Relaxed structures from a DFT study of P on N's site in InAl7N8 (Cm)

They can include metastable forms and reference structures, such as a clean host or a free molecule. Learned potentials proposed many of the starting structures, and made any amorphous part.

A periodic cell (Al28In4N31P, charge -2), relaxed in r2SCAN:
64
Lattice="-5.0701 6.3149 5.4776 5.0701 6.3149 -5.4776 -5.1002 6.3149 -5.4806" pbc="T T T"
Al -0.003 10.774 -8.359
N -0.759 9.369 -7.459
Al -2.634 9.486 -7.317
P -0.637 12.631 -7.323
Al -2.634 15.777 -7.318
Al -2.973 12.632 -7.184
N -3.142 9.5 -5.455
In 0.001 9.512 -5.515
N 2.103 9.513 -5.476
N -3.143 15.762 -5.455
In -5.094 6.317 -5.404
N -2.982 6.317 -5.444
Al -0.018 6.316 -5.436
N 1.938 6.317 -5.44
N -2.809 12.631 -5.268
Al -0.023 12.631 -5.165
N -5.768 8.1 -4.576
N -5.769 17.164 -4.576
N -0.637 7.811 -4.518
Al -2.502 7.903 -4.525
Al 2.521 7.929 -4.53
N -5.745 11.009 -4.468
Al -2.511 11.053 -4.454
Al -2.511 14.21 -4.455
N -5.746 14.255 -4.467
N -0.633 11.092 -4.343
Al -5.073 8.174 -2.882
N -3.224 4.589 -2.779
N 1.837 4.695 -2.774
N 1.838 7.939 -2.775
N -3.224 8.044 -2.778
Al -0.092 4.819 -2.705
Al -0.091 7.813 -2.703
N -3.186 11.048 -2.657
Al -5.095 11.11 -2.738
Al -5.095 14.154 -2.737
N -3.186 14.216 -2.658
Al 0.007 11.036 -2.636
N -1.131 6.315 -2.267
N -5.829 9.58 -1.982
Al -2.891 6.316 -1.893
N -0.686 12.632 -1.91
Al -2.493 3.151 -1.812
N -0.595 3.186 -1.809
N -0.595 9.447 -1.809
Al -2.493 9.483 -1.811
Al -7.585 12.632 -1.795
N -5.669 12.632 -1.793
Al -2.576 12.632 -1.8
In 0.005 6.317 -0.238
Al 0.006 3.27 -0.013
In -5.071 9.437 -0.039
N -2.969 9.435 0.002
Al 0.005 9.363 -0.013
N -3.171 6.317 0.092
Al -2.549 11.019 0.948
Al -2.514 4.755 0.973
Al -2.514 7.879 0.974
Al -7.573 11.045 0.951
N -5.707 11.136 0.959
N -5.703 7.856 1.135
N -3.165 4.769 2.797
Al -5.063 7.912 2.842
N -3.165 7.865 2.797

A periodic cell (Al28In4N31P, charge +1, atomic moments summing to 0.6 μB), relaxed in r2SCAN:
64
Lattice="-5.0701 6.3149 5.4776 5.0701 6.3149 -5.4776 -5.1002 6.3149 -5.4806" pbc="T T T"
Al 0.032 10.762 -8.343
N -0.751 9.381 -7.443
Al -2.879 12.634 -7.38
Al -2.631 9.469 -7.317
Al -2.632 15.799 -7.316
P -0.574 12.634 -7.235
N -2.991 6.319 -5.473
Al -0.035 6.319 -5.455
N 1.918 6.319 -5.451
N -3.162 9.491 -5.466
In -0.013 9.516 -5.497
N 2.093 9.495 -5.477
N -3.006 12.633 -5.498
N -3.162 15.776 -5.465
In -5.096 6.32 -5.434
Al -2.532 7.901 -4.567
N -0.672 7.799 -4.509
Al 2.516 7.911 -4.547
N -5.772 8.065 -4.533
N -5.722 10.944 -4.459
Al -2.547 11.056 -4.519
Al -2.546 14.211 -4.519
N -5.722 14.323 -4.459
N -5.771 17.203 -4.533
N -0.676 11.141 -4.376
Al -5.039 8.191 -2.865
Al -0.083 4.729 -2.769
N 1.825 4.713 -2.758
Al -0.084 7.908 -2.768
N 1.824 7.925 -2.757
N -3.159 4.692 -2.744
N -3.159 7.946 -2.744
N -3.186 11.049 -2.711
Al -5.092 11.097 -2.714
Al -0.019 11.053 -2.653
Al -5.092 14.17 -2.714
N -3.186 14.218 -2.711
N -0.724 6.318 -1.992
N -5.822 9.571 -1.966
N -0.704 12.634 -1.92
Al -2.497 3.14 -1.817
N -0.595 3.18 -1.81
Al -2.636 6.319 -1.83
Al -2.498 9.498 -1.817
N -0.596 9.458 -1.809
Al -7.598 12.634 -1.823
N -5.68 12.634 -1.814
Al -2.588 12.634 -1.817
Al -0.005 3.199 -0.005
In -0.065 6.318 -0.015
In -5.083 9.436 -0.019
Al -0.005 9.438 -0.005
N -2.977 9.458 0
N -3.064 6.319 0.089
Al -4.954 6.318 0.368
Al -2.553 11.041 0.93
Al -7.602 11.051 0.911
Al -2.499 4.715 0.982
Al -2.499 7.924 0.983
N -5.742 11.153 0.968
N -5.745 7.811 1.102
N -3.181 4.761 2.77
Al -5.088 7.899 2.825
N -3.18 7.877 2.77

A periodic cell (Al28In4N31P, charge +3, atomic moments summing to 0.6 μB), relaxed in r2SCAN:
64
Lattice="-5.0701 6.3149 5.4776 5.0701 6.3149 -5.4776 -5.1002 6.3149 -5.4806" pbc="T T T"
Al 0.037 10.81 -8.311
N -0.73 9.429 -7.421
Al -2.621 9.46 -7.323
Al -2.621 15.8 -7.323
P -1.097 12.63 -6.82
N -2.64 12.63 -5.765
In -5.084 6.316 -5.454
N 1.924 6.315 -5.454
Al -5.082 9.486 -5.463
N -3.146 9.49 -5.471
In 0.037 9.479 -5.475
N 2.131 9.489 -5.487
Al -5.082 15.774 -5.463
N -3.146 15.77 -5.471
Al -0.035 6.315 -5.447
Al -2.55 7.882 -4.572
Al 2.54 7.909 -4.567
N -0.699 7.793 -4.506
N -5.751 8.028 -4.486
N -5.68 10.931 -4.451
Al -2.45 10.988 -4.517
N -5.68 14.329 -4.451
Al -2.45 14.272 -4.517
N -5.751 17.232 -4.487
N -0.601 11.115 -4.354
Al -0.095 4.627 -2.799
N 1.798 4.641 -2.821
Al -0.095 8.004 -2.799
N 1.798 7.989 -2.821
Al -5.033 8.135 -2.833
N -3.167 4.737 -2.709
N -3.167 7.894 -2.709
Al -5.061 11.074 -2.702
N -3.159 11.051 -2.747
Al -5.061 14.186 -2.703
N -3.159 14.21 -2.747
Al 0.019 11.054 -2.621
Al 1.768 6.315 -2.095
N -0.492 6.315 -1.986
N -5.8 9.516 -1.943
N -0.69 12.63 -1.923
Al -2.492 3.133 -1.817
N -0.596 3.152 -1.782
Al -2.552 6.315 -1.822
Al -2.492 9.498 -1.817
N -0.596 9.479 -1.782
Al -7.567 12.63 -1.825
N -5.649 12.63 -1.815
Al -2.571 12.63 -1.824
In -5.033 9.467 0.003
N -2.939 9.457 -0.01
N -8.061 12.63 -0.01
N -3.002 6.315 0.066
In -0.062 6.314 0.052
Al -4.841 6.315 0.474
Al -2.53 11.037 0.911
Al -7.62 11.063 0.905
Al -2.469 4.695 0.986
Al -2.469 7.936 0.986
N -5.769 11.153 0.972
N -5.671 7.831 1.123
N -3.144 4.764 2.767
N -3.144 7.867 2.767
Al -5.051 7.892 2.856

A periodic cell (Al28In4N31P, charge +6), relaxed in r2SCAN:
64
Lattice="-5.0701 6.3149 5.4776 5.0701 6.3149 -5.4776 -5.1002 6.3149 -5.4806" pbc="T T T"
Al 0.051 10.742 -8.413
N -0.782 9.43 -7.481
Al -3.06 12.63 -7.454
Al -2.663 9.448 -7.385
Al -2.663 15.81 -7.382
P -1.052 12.629 -5.608
N -3.173 9.424 -5.542
In 0.004 9.502 -5.548
N 2.097 9.463 -5.52
N -2.81 12.628 -5.542
N -3.175 15.835 -5.539
Al -2.536 7.863 -4.597
Al 2.51 7.875 -4.602
N -0.685 11.325 -4.576
N -5.783 17.263 -4.55
N -0.679 7.821 -4.541
N -5.782 7.998 -4.55
N -5.597 10.89 -4.489
Al -2.73 10.928 -4.526
Al -2.73 14.329 -4.527
N -5.596 14.37 -4.489
Al -5.019 8.203 -2.934
N -3.207 4.738 -2.752
Al -0.065 4.72 -2.821
N 1.858 4.705 -2.794
N -3.206 7.892 -2.752
Al -0.064 7.908 -2.82
N 1.858 7.926 -2.795
N -3.164 11.019 -2.733
Al -0.187 10.981 -2.66
Al -5.073 11.072 -2.717
Al -5.075 14.187 -2.717
N -3.166 14.24 -2.734
N -0.626 6.314 -2.026
N -5.853 9.516 -2.002
N -0.713 12.629 -2.043
N -0.631 3.202 -1.854
Al -2.604 6.315 -1.855
N -0.632 9.427 -1.855
N -5.681 12.629 -1.864
Al -2.533 3.179 -1.844
Al -2.534 9.45 -1.842
Al -7.566 12.63 -1.84
Al -2.624 12.63 -1.848
Al 0.005 3.128 -0.052
In -5.067 9.442 -0.069
Al 0.004 9.504 -0.053
N -8.056 12.63 -0.062
In -0.183 6.315 -0.023
N -2.973 9.482 -0.041
Al -5.109 12.63 -0.006
N -3.166 12.631 -0.025
N -2.86 6.314 0.069
Al -2.352 4.604 0.868
N -5.755 7.618 0.902
Al -2.351 8.025 0.868
Al -7.606 11.082 0.881
N -5.75 11.124 0.936
Al -2.561 11.071 0.876
Al -4.102 6.313 1.43
N -3.295 4.85 2.577
N -3.296 7.778 2.576
Al -5.258 7.963 2.816
In -5.045 6.316 5.424

A periodic cell (Al28In4N31P, charge +5, atomic moments summing to 0.4 μB), relaxed in r2SCAN:
64
Lattice="-5.0701 6.3149 5.4776 5.0701 6.3149 -5.4776 -5.1002 6.3149 -5.4806" pbc="T T T"
In -0.028 12.599 -10.908
Al -0.071 10.881 -8.195
Al 2.434 9.42 -7.451
N -0.751 9.387 -7.385
Al -2.655 9.424 -7.254
Al -2.667 12.539 -7.289
Al -2.662 15.727 -7.249
In 0.028 9.425 -5.468
N 2.258 9.416 -5.462
In -5.082 12.575 -5.465
N -2.949 12.597 -5.476
N -3.009 6.283 -5.438
Al -0.02 6.26 -5.388
Al -5.131 15.736 -5.391
N -3.174 15.747 -5.427
N -2.982 9.455 -5.338
Al -2.409 7.782 -4.586
Al -2.34 11.119 -4.562
Al -2.563 14.175 -4.525
N -0.58 7.739 -4.408
Al 2.419 7.777 -4.447
N -5.688 10.826 -4.39
N -0.523 11.099 -4.375
N -5.765 14.249 -4.444
N -5.788 17.235 -4.426
N -5.685 8.054 -4.304
Al -4.152 9.547 -3.953
N -3.417 8.006 -2.78
N -3.283 10.913 -2.796
N -3.269 4.722 -2.714
Al -0.078 4.714 -2.728
N 1.847 4.687 -2.682
Al -0.031 7.837 -2.652
N 1.904 7.818 -2.656
N -3.241 14.142 -2.732
Al -5.138 14.17 -2.709
P -5.245 7.856 -2.634
Al 0.018 11.017 -2.611
Al -5.247 11.158 -2.575
N -5.736 9.37 -2.011
N -0.72 3.114 -1.91
N -0.778 6.278 -1.931
N -0.748 12.584 -1.905
Al -2.649 6.248 -1.792
N -0.592 9.421 -1.766
Al -7.64 12.635 -1.773
Al -2.629 12.599 -1.812
Al -2.475 9.475 -1.725
N -5.723 12.653 -1.72
Al -0.905 3.131 -0.113
N -2.981 9.433 0.039
N -3.15 12.57 0.042
N -3.137 6.287 0.052
In -5.072 9.417 0.061
Al -5.016 6.26 0.209
Al -7.645 11.016 0.947
N -5.758 7.721 1.012
Al -2.532 7.882 1.009
Al -2.557 10.994 0.994
N -5.772 11.114 1.004
Al -2.591 4.748 1.051
N -3.127 4.708 2.841
Al -5.12 7.826 2.773
N -3.214 7.848 2.806

A periodic cell (Al28In4N31P), relaxed in r2SCAN:
64
Lattice="-5.0701 6.3149 5.4776 5.0701 6.3149 -5.4776 -5.1002 6.3149 -5.4806" pbc="T T T"
Al -0.03 11.048 -8.21
N -0.73 9.469 -7.488
Al -2.596 9.484 -7.351
Al -2.513 12.646 -7.297
Al -2.622 15.772 -7.297
N -0.586 12.596 -7.21
N -3.092 9.526 -5.491
In -0.09 9.498 -5.525
N 2.012 9.49 -5.492
N -2.969 12.644 -5.462
In -5.068 12.671 -5.492
Al -0.021 12.614 -5.389
Al -5.118 15.759 -5.433
N -3.168 15.783 -5.441
N -0.673 7.793 -4.47
Al -2.586 7.898 -4.523
Al 2.215 7.863 -4.541
P -5.751 7.95 -4.491
N -5.747 10.987 -4.493
Al -2.526 11.08 -4.514
N -0.666 11.155 -4.452
Al -2.531 14.214 -4.516
N -5.76 14.311 -4.466
N -5.759 17.207 -4.468
Al -0.004 4.791 -2.752
N -3.192 4.729 -2.717
N 1.91 4.776 -2.724
N -3.111 7.914 -2.653
Al -0.078 7.884 -2.7
N 1.818 7.874 -2.672
Al -5.102 11.015 -2.738
N -3.191 11.024 -2.722
Al -0.006 11.045 -2.742
Al -5.09 14.223 -2.739
N -3.179 14.229 -2.714
Al -4.989 7.887 -2.472
N -0.735 12.602 -2.021
N -0.58 3.209 -1.878
N -0.718 6.308 -1.948
N -5.793 9.482 -1.894
Al -7.565 12.626 -1.862
N -5.667 12.629 -1.861
Al -2.512 3.164 -1.822
Al -2.585 6.293 -1.803
Al -2.483 9.496 -1.803
N -0.58 9.487 -1.799
Al -2.623 12.624 -1.828
Al 0.1 3.349 -0.109
In 0.12 12.43 -0.141
N -3.148 6.312 0.041
N -2.957 9.474 0.019
N -7.961 12.606 -0.02
Al -5.19 12.615 -0.001
N -3.261 12.583 -0.009
In -5.057 9.498 0.053
Al -2.533 4.716 0.942
Al -2.531 11.068 0.941
N -5.728 7.788 1.02
Al -2.532 7.891 0.957
Al -7.604 11.037 0.965
N -5.75 11.172 1.019
N -3.159 4.739 2.76
Al -5.094 7.881 2.767
N -3.177 7.878 2.766

A periodic cell (Al28In4N31P, charge +2), relaxed in r2SCAN:
64
Lattice="-5.0701 6.3149 5.4776 5.0701 6.3149 -5.4776 -5.1002 6.3149 -5.4806" pbc="T T T"
Al -0.007 11.061 -8.231
N -0.696 9.466 -7.56
Al -2.533 9.464 -7.446
Al -2.534 12.625 -7.304
N -0.594 12.601 -7.251
Al -2.637 15.76 -7.261
In -0.163 9.514 -5.566
N -2.982 6.347 -5.486
N -2.983 9.495 -5.539
N 1.938 9.475 -5.547
In -5.11 12.582 -5.468
N -3.02 12.594 -5.462
Al -0.014 12.599 -5.412
Al -5.12 15.804 -5.446
N -3.193 15.785 -5.431
N -0.605 7.78 -4.469
Al -2.508 7.884 -4.51
Al 2.079 7.892 -4.538
N -5.783 10.484 -4.456
Al -2.506 11.072 -4.502
Al -2.562 14.2 -4.537
N -5.753 14.28 -4.492
N -5.749 17.348 -4.496
N -0.653 11.168 -4.43
P -5.893 8.526 -4.345
Al -0.021 4.804 -2.815
Al -5.072 14.199 -2.762
N -3.188 4.731 -2.733
N 1.895 4.759 -2.739
N -3.1 7.901 -2.665
Al -0.072 7.881 -2.665
N 1.816 7.859 -2.654
Al -5.084 10.95 -2.654
N -3.194 11.008 -2.725
Al -0.006 11.051 -2.7
N -3.179 14.204 -2.736
Al -4.962 7.903 -2.416
N -0.593 3.19 -1.989
N -0.726 12.633 -1.971
Al -2.539 3.151 -1.865
N -0.714 6.277 -1.927
Al -7.599 12.62 -1.862
N -5.684 12.602 -1.893
Al -2.58 6.27 -1.813
N -5.801 9.464 -1.812
Al -2.476 9.487 -1.793
N -0.585 9.486 -1.794
Al -2.616 12.625 -1.844
Al 0.314 3.295 -0.407
In 0.02 0.083 -0.051
N -3.118 6.273 0.039
N -2.942 9.47 0.031
Al -5.161 12.61 -0.032
N -3.218 12.601 -0.014
In -5.047 9.49 0.114
Al -2.647 4.644 0.939
Al -2.53 7.87 0.941
Al -7.65 11.055 0.94
Al -2.533 11.079 0.931
N -5.755 7.753 0.974
N -5.787 11.201 0.973
Al -5.101 7.85 2.693
N -3.184 7.865 2.739
N -3.158 4.719 2.766

A periodic cell (Al28In4N31P, charge +4), relaxed in r2SCAN:
64
Lattice="-5.0701 6.3149 5.4776 5.0701 6.3149 -5.4776 -5.1002 6.3149 -5.4806" pbc="T T T"
Al 0.001 11.002 -8.23
N -0.705 9.442 -7.527
Al -2.548 9.441 -7.426
Al -2.544 12.575 -7.293
N -0.597 12.557 -7.261
Al -2.792 15.736 -7.271
Al -4.795 9.606 -5.771
In -0.141 9.541 -5.564
N -2.969 6.343 -5.468
N 1.899 6.309 -5.455
N -2.992 9.467 -5.492
N 1.988 9.477 -5.537
In -5.08 12.648 -5.498
In -5.093 6.453 -5.417
N -2.997 12.577 -5.448
Al -0.026 12.602 -5.404
Al -5.113 15.807 -5.426
N -3.166 15.772 -5.44
N -0.513 7.775 -4.473
Al -2.437 7.865 -4.531
Al 1.907 7.908 -4.487
N -5.757 10.653 -4.457
Al -2.485 11.067 -4.485
Al -2.559 14.187 -4.525
N -5.755 14.293 -4.479
N -5.742 17.332 -4.486
N -0.629 11.172 -4.402
P -6.21 9.068 -3.856
Al -0.002 4.744 -2.795
N -3.176 4.701 -2.737
N 1.9 4.724 -2.737
N -3.031 7.874 -2.7
N -3.145 11.022 -2.698
Al -4.992 11.079 -2.682
Al -0.007 11.066 -2.656
Al -5.066 14.196 -2.747
N -3.17 14.194 -2.727
Al -0.101 7.847 -2.639
N 1.785 7.801 -2.606
Al -4.813 7.711 -2.429
N -5.787 9.341 -2.161
Al -2.522 3.131 -1.861
N -0.572 3.141 -1.888
N -0.707 6.229 -1.935
N -5.675 12.592 -1.856
N -0.69 12.656 -1.898
Al -2.546 6.214 -1.81
Al -2.443 9.487 -1.796
N -0.557 9.472 -1.781
Al -7.604 12.62 -1.846
Al -2.574 12.649 -1.805
N -3.144 6.303 0.013
In -5.06 9.456 0.041
N -2.967 9.468 -0.002
Al -5.123 12.582 -0.022
Al -2.719 4.722 0.928
Al -2.531 7.878 0.941
Al -7.645 11.042 0.939
Al -2.525 11.068 0.941
N -5.749 7.766 0.972
N -5.764 11.148 0.95
Al -5.074 7.848 2.715
N -3.171 7.851 2.735
N -3.156 4.721 2.772

A periodic cell (Al28In4N31P, charge -2), relaxed in r2SCAN:
64
Lattice="-5.0701 6.3149 5.4776 5.0701 6.3149 -5.4776 -5.1002 6.3149 -5.4806" pbc="T T T"
Al -0.07 11.033 -8.202
N -0.731 9.445 -7.433
Al -2.598 9.473 -7.339
Al -2.507 12.627 -7.282
Al -2.608 15.764 -7.316
N -0.583 12.591 -7.19
In -4.86 18.483 -5.731
Al -4.995 9.594 -5.583
Al -0.348 6.326 -5.474
N -2.437 6.422 -5.494
N -3.078 9.534 -5.475
In -0.028 9.533 -5.5
N 2.068 9.463 -5.507
In -5.065 12.675 -5.482
N -3.102 15.716 -5.454
N -2.962 12.621 -5.449
Al -5.094 15.881 -5.437
P -5.681 7.755 -4.606
Al 2.224 7.809 -4.566
Al -2.486 7.954 -4.5
N -5.718 10.946 -4.533
Al -2.495 11.077 -4.489
Al -2.508 14.186 -4.509
N -5.752 14.35 -4.506
N -0.567 7.881 -4.403
N -0.631 11.167 -4.406
N -5.945 17.148 -4.342
Al -5.1 11.004 -2.773
Al -5.108 14.233 -2.768
N -3.214 4.732 -2.733
Al -0.025 4.775 -2.739
N 1.865 4.77 -2.673
N -3.117 7.909 -2.663
Al -0.032 7.894 -2.665
N 1.865 7.853 -2.672
N -3.204 10.999 -2.726
N -3.214 14.25 -2.736
Al 0.015 11.089 -2.632
Al -5.002 7.862 -2.538
N -0.881 12.662 -2.088
N -5.788 9.458 -1.958
N -5.649 12.617 -1.962
N -0.591 3.199 -1.873
N -0.718 6.309 -1.946
Al -7.571 12.613 -1.87
Al -2.516 3.159 -1.848
Al -2.588 6.294 -1.822
Al -2.489 9.485 -1.797
N -0.603 9.455 -1.796
Al -2.699 12.632 -1.817
N -3.126 6.302 0.031
In -5.101 9.49 0.008
N -3.012 9.462 0.002
N -3.372 12.568 -0.014
Al -5.07 6.297 0.103
Al -2.495 4.695 0.914
Al -2.528 7.911 0.944
Al -7.65 11.069 0.9
N -5.707 7.784 1.005
N -5.763 11.116 1.049
Al -2.634 11.066 0.955
N -3.107 4.711 2.694
Al -5.123 7.87 2.769
N -3.189 7.877 2.752

A periodic cell (Al28In4N31P, charge -1, atomic moments summing to 0.6 μB), relaxed in r2SCAN:
64
Lattice="-5.0701 6.3149 5.4776 5.0701 6.3149 -5.4776 -5.1002 6.3149 -5.4806" pbc="T T T"
Al -0.047 11.046 -8.186
N -0.73 9.462 -7.444
Al -2.596 9.487 -7.335
Al -2.511 12.643 -7.285
Al -2.627 15.781 -7.304
N -0.587 12.6 -7.189
Al -5.002 9.629 -5.58
N -2.741 6.346 -5.482
N -3.087 9.538 -5.476
In -0.059 9.513 -5.493
N 2.043 9.48 -5.493
N -2.966 12.64 -5.45
In -5.068 12.682 -5.486
Al -0.013 12.615 -5.371
Al -5.11 15.841 -5.449
N -3.136 15.763 -5.438
P -5.697 7.826 -4.568
Al 2.247 7.844 -4.549
Al -2.561 7.922 -4.509
N -5.732 10.972 -4.514
Al -2.508 11.085 -4.493
Al -2.521 14.209 -4.507
N -5.754 14.345 -4.489
N -0.645 7.819 -4.449
N -0.644 11.161 -4.411
N -5.848 17.184 -4.377
Al -5.11 11.016 -2.755
Al -5.105 14.239 -2.752
N -3.2 4.735 -2.717
Al -0.013 4.788 -2.744
N 1.888 4.779 -2.695
N -3.126 7.915 -2.652
Al -0.063 7.883 -2.695
N 1.838 7.87 -2.674
N -3.207 11.019 -2.719
Al 0.004 11.074 -2.657
N -3.206 14.249 -2.721
Al -5.008 7.876 -2.51
N -0.827 12.662 -2.077
N -0.586 3.214 -1.874
N -0.72 6.309 -1.946
N -5.801 9.473 -1.932
Al -7.568 12.626 -1.863
N -5.664 12.632 -1.894
Al -2.515 3.165 -1.829
Al -2.589 6.302 -1.807
Al -2.496 9.491 -1.8
N -0.609 9.452 -1.813
Al -2.664 12.638 -1.824
In 0.193 12.253 -0.229
N -3.139 6.316 0.039
In -5.076 9.497 0.02
N -2.983 9.478 0.017
Al -5.262 12.627 0
N -3.307 12.583 -0.006
Al -2.513 4.714 0.927
N -5.717 7.799 1.009
Al -2.528 7.908 0.953
Al -7.607 11.048 0.953
Al -2.573 11.074 0.956
N -5.747 11.154 1.029
N -3.126 4.737 2.721
Al -5.109 7.891 2.764
N -3.181 7.886 2.764

A periodic cell (Al28In4N31P, charge +1, atomic moments summing to 0.7 μB), relaxed in r2SCAN:
64
Lattice="-5.0701 6.3149 5.4776 5.0701 6.3149 -5.4776 -5.1002 6.3149 -5.4806" pbc="T T T"
Al -0.019 11.049 -8.2
N -0.722 9.469 -7.499
Al -2.583 9.481 -7.368
Al -2.517 12.639 -7.291
Al -2.629 15.771 -7.291
N -0.584 12.59 -7.211
N -3.071 9.514 -5.495
In -0.098 9.511 -5.533
N 2.012 9.479 -5.491
N -2.98 12.638 -5.458
In -5.078 12.655 -5.479
Al -0.017 12.613 -5.388
Al -5.112 15.773 -5.439
N -3.173 15.791 -5.438
N -0.636 7.792 -4.469
Al -2.544 7.905 -4.513
Al 2.125 7.853 -4.533
N -5.744 10.912 -4.497
Al -2.524 11.082 -4.509
Al -2.538 14.213 -4.519
N -5.758 14.318 -4.469
N -5.757 17.264 -4.468
P -5.816 8.013 -4.445
N -0.665 11.162 -4.442
Al -0.005 4.796 -2.763
N -3.188 4.729 -2.714
N 1.908 4.773 -2.725
N -3.102 7.91 -2.657
Al -0.078 7.884 -2.682
N 1.815 7.87 -2.659
Al -5.094 11.004 -2.73
N -3.19 11.02 -2.721
Al -0.004 11.043 -2.736
Al -5.083 14.22 -2.74
N -3.178 14.226 -2.715
Al -4.965 7.873 -2.435
N -0.735 12.619 -2.01
N -0.577 3.203 -1.896
N -0.714 6.302 -1.94
N -5.795 9.469 -1.906
Al -7.566 12.631 -1.867
N -5.671 12.622 -1.867
Al -2.512 3.16 -1.827
Al -2.576 6.286 -1.798
Al -2.482 9.498 -1.797
N -0.581 9.493 -1.793
Al -2.629 12.624 -1.834
Al 0.153 3.346 -0.176
In 0.123 12.46 -0.157
N -3.141 6.304 0.044
N -2.957 9.473 0.024
N -7.982 12.632 -0.009
Al -5.184 12.609 -0.011
N -3.255 12.576 -0.014
In -5.061 9.499 0.051
Al -2.546 4.704 0.946
Al -2.544 11.068 0.943
N -5.733 7.786 1.007
Al -2.534 7.889 0.956
Al -7.612 11.04 0.969
N -5.76 11.177 1.008
Al -5.091 7.885 2.742
N -3.159 4.74 2.765
N -3.178 7.877 2.762

A periodic cell (Al28In4N31P, charge +3, atomic moments summing to 0.6 μB), relaxed in r2SCAN:
64
Lattice="-5.0701 6.3149 5.4776 5.0701 6.3149 -5.4776 -5.1002 6.3149 -5.4806" pbc="T T T"
Al -0.003 11.044 -8.237
N -0.686 9.457 -7.551
Al -2.528 9.455 -7.449
Al -2.542 12.607 -7.298
N -0.599 12.589 -7.261
Al -2.666 15.75 -7.267
In -0.152 9.528 -5.57
In -5.085 6.434 -5.495
N -2.978 6.351 -5.482
N -2.967 9.485 -5.53
N 1.991 9.457 -5.528
N -3.015 12.584 -5.457
Al -0.018 12.602 -5.41
Al -5.117 15.811 -5.447
N -3.184 15.782 -5.438
N -0.548 7.779 -4.473
Al -2.473 7.878 -4.524
Al 1.941 7.867 -4.492
N -5.783 10.525 -4.465
Al -2.496 11.071 -4.496
Al -2.563 14.196 -4.537
N -5.753 14.287 -4.492
N -5.744 17.351 -4.497
N -0.637 11.167 -4.422
P -6.028 8.701 -4.301
Al -0.017 4.791 -2.821
Al -5.068 14.192 -2.763
N -3.185 4.716 -2.734
N 1.897 4.748 -2.741
N -3.108 7.894 -2.697
Al -5.065 10.982 -2.666
N -3.185 11.015 -2.722
Al -0.003 11.056 -2.682
N -3.175 14.2 -2.734
N 1.792 7.84 -2.619
Al -0.09 7.876 -2.641
Al -4.939 7.854 -2.4
N -0.58 3.18 -1.972
Al -2.521 3.14 -1.876
N -0.725 6.264 -1.937
N -5.799 9.435 -1.902
Al -7.605 12.619 -1.861
N -5.685 12.595 -1.889
N -0.713 12.644 -1.948
Al -2.582 6.251 -1.82
Al -2.478 9.492 -1.8
N -0.591 9.485 -1.793
Al -2.603 12.631 -1.836
Al 0.339 3.306 -0.398
N -3.128 6.28 0.026
In -0.002 6.296 -0.008
N -2.953 9.467 0.016
Al -5.154 12.592 -0.044
N -3.205 12.601 -0.006
In -5.054 9.478 0.085
Al -2.664 4.682 0.945
Al -2.53 7.874 0.936
Al -7.655 11.05 0.936
Al -2.528 11.071 0.93
N -5.755 7.755 0.97
N -5.785 11.184 0.956
Al -5.09 7.85 2.692
N -3.177 7.861 2.733
N -3.156 4.715 2.768

A periodic cell (Al28In4N31P, charge +6), relaxed in r2SCAN:
64
Lattice="-5.0701 6.3149 5.4776 5.0701 6.3149 -5.4776 -5.1002 6.3149 -5.4806" pbc="T T T"
Al -0.009 11.051 -8.208
N -0.581 9.434 -7.492
Al -2.426 9.296 -7.406
Al 2.399 9.428 -7.42
Al -2.507 12.61 -7.272
Al -2.628 15.727 -7.282
N -0.598 12.593 -7.225
Al -4.051 10.615 -6.101
N -2.764 9.488 -5.459
In -0.256 9.556 -5.495
N -3.142 12.391 -5.46
N -3.001 6.347 -5.442
In -5.143 6.527 -5.367
N 2.359 9.347 -5.418
N -3.198 15.728 -5.437
Al -5.134 15.858 -5.4
N -5.637 10.667 -4.679
N -0.385 7.746 -4.465
Al 1.745 7.746 -4.467
Al -2.457 7.857 -4.499
Al -2.596 14.145 -4.516
N -5.815 14.409 -4.394
N -5.796 17.378 -4.433
Al -2.363 11.065 -4.317
N -0.516 11.207 -4.346
Al -0.136 4.81 -2.833
Al -5.055 10.923 -2.758
N -3.186 4.704 -2.716
N -3.141 7.882 -2.715
N -3.169 10.991 -2.661
Al -5.063 14.136 -2.72
N -3.178 14.139 -2.705
N 1.86 7.807 -2.632
Al -0.058 7.888 -2.59
Al 0.031 11.06 -2.576
N 1.78 4.641 -2.505
Al -4.976 7.846 -2.47
N -5.811 9.389 -2.033
N -0.74 6.283 -1.935
N -5.691 12.532 -1.906
Al -2.613 6.267 -1.823
Al -2.496 9.463 -1.755
N -0.597 9.468 -1.75
Al -7.608 12.581 -1.814
Al -2.596 12.577 -1.768
N -0.712 12.628 -1.845
N -0.598 3.163 -1.59
Al -5.174 12.496 -0.075
N -3.112 6.291 0.038
In -0.188 6.487 0.044
In -5.128 9.429 -0.005
N -3.24 12.52 0.035
P -1 2.902 0.062
Al -5.057 6.331 0.104
N -3.02 9.45 0.051
Al -7.695 11.023 0.924
Al -2.666 4.767 1.022
Al -2.587 7.901 0.983
Al -2.574 11.015 0.968
N -5.826 11.114 0.964
N -5.788 7.757 1.055
N -3.139 4.695 2.806
Al -5.085 7.801 2.789
N -3.191 7.818 2.775
